Relaxed structures: KLaTi2O6

In KLaTi2O6, every K atom was replaced by Na or Cs. Each began in the structure of KLaTi2O6, and the atoms and the lattice relaxed within its symmetry.

KLaTi2O6 (C2/m), relaxed in LDA (CP2K):
{"group": "C2/m", "cell": {"a": 11.233, "b": 5.328, "c": 5.855, "beta": 111.91}, "sites": [["K", "2a", 0, 0, 0], ["La", "2d", 0, 0.5, 0.5], ["O", "4i", 0.1316, 0.5, 0.2622], ["O", "8j", 0.1455, 0.2523, 0.8233], ["Ti", "4i", 0.2224, 0.5, 0.0789]]}

NaLaTi2O6 (C2/m), relaxed in PBEsol (our DFT code):
{"group": "C2/m", "cell": {"a": 10.809, "b": 5.383, "c": 5.812, "beta": 111.29}, "sites": [["La", "2d", 0, 0.5, 0.5], ["Na", "2a", 0, 0, 0], ["O", "4i", 0.163, 0.5, 0.3194], ["O", "8j", 0.1322, 0.2501, 0.8468], ["Ti", "4i", 0.228, 0.5, 0.0883]]}

NaLaTi2O6 (C2/m), relaxed in r2SCAN (our DFT code):
{"group": "C2/m", "cell": {"a": 10.816, "b": 5.41, "c": 5.834, "beta": 111.1}, "sites": [["La", "2d", 0, 0.5, 0.5], ["Na", "2a", 0, 0, 0], ["O", "4i", 0.1664, 0.5, 0.3232], ["O", "8j", 0.1319, 0.25, 0.8499], ["Ti", "4i", 0.2289, 0.5, 0.0895]]}

NaLaTi2O6 (C2/m), relaxed in LDA (CP2K):
{"group": "C2/m", "cell": {"a": 10.654, "b": 5.334, "c": 5.767, "beta": 111.45}, "sites": [["La", "2d", 0, 0.5, 0.5], ["Na", "2a", 0, 0, 0], ["O", "4i", 0.1698, 0.5, 0.3309], ["O", "8j", 0.1304, 0.2499, 0.8512], ["Ti", "4i", 0.2295, 0.5, 0.0915]]}

CsLaTi2O6 (C2/m), unstable to distortion according to a learned potential, relaxed in PBEsol (our DFT code):
{"group": "C2/m", "cell": {"a": 11.756, "b": 5.485, "c": 5.758, "beta": 112.31}, "sites": [["Cs", "2a", 0, 0, 0], ["La", "2d", 0, 0.5, 0.5], ["O", "4i", 0.126, 0.5, 0.2427], ["O", "8j", 0.155, 0.2586, 0.8047], ["Ti", "4i", 0.2246, 0.5, 0.0801]]}

CsLaTi2O6 (C2/m), unstable to distortion according to a learned potential, relaxed in r2SCAN (our DFT code):
{"group": "C2/m", "cell": {"a": 11.859, "b": 5.52, "c": 5.779, "beta": 112.37}, "sites": [["Cs", "2a", 0, 0, 0], ["La", "2d", 0, 0.5, 0.5], ["O", "4i", 0.127, 0.5, 0.2417], ["O", "8j", 0.1559, 0.2586, 0.8048], ["Ti", "4i", 0.2253, 0.5, 0.081]]}

CsLaTi2O6 (C2/m), unstable to distortion according to a learned potential, relaxed in LDA (CP2K):
{"group": "C2/m", "cell": {"a": 11.71, "b": 5.436, "c": 5.709, "beta": 112.23}, "sites": [["Cs", "2a", 0, 0, 0], ["La", "2d", 0, 0.5, 0.5], ["O", "4i", 0.1243, 0.5, 0.2408], ["O", "8j", 0.1558, 0.2582, 0.8051], ["Ti", "4i", 0.2245, 0.5, 0.0804]]}
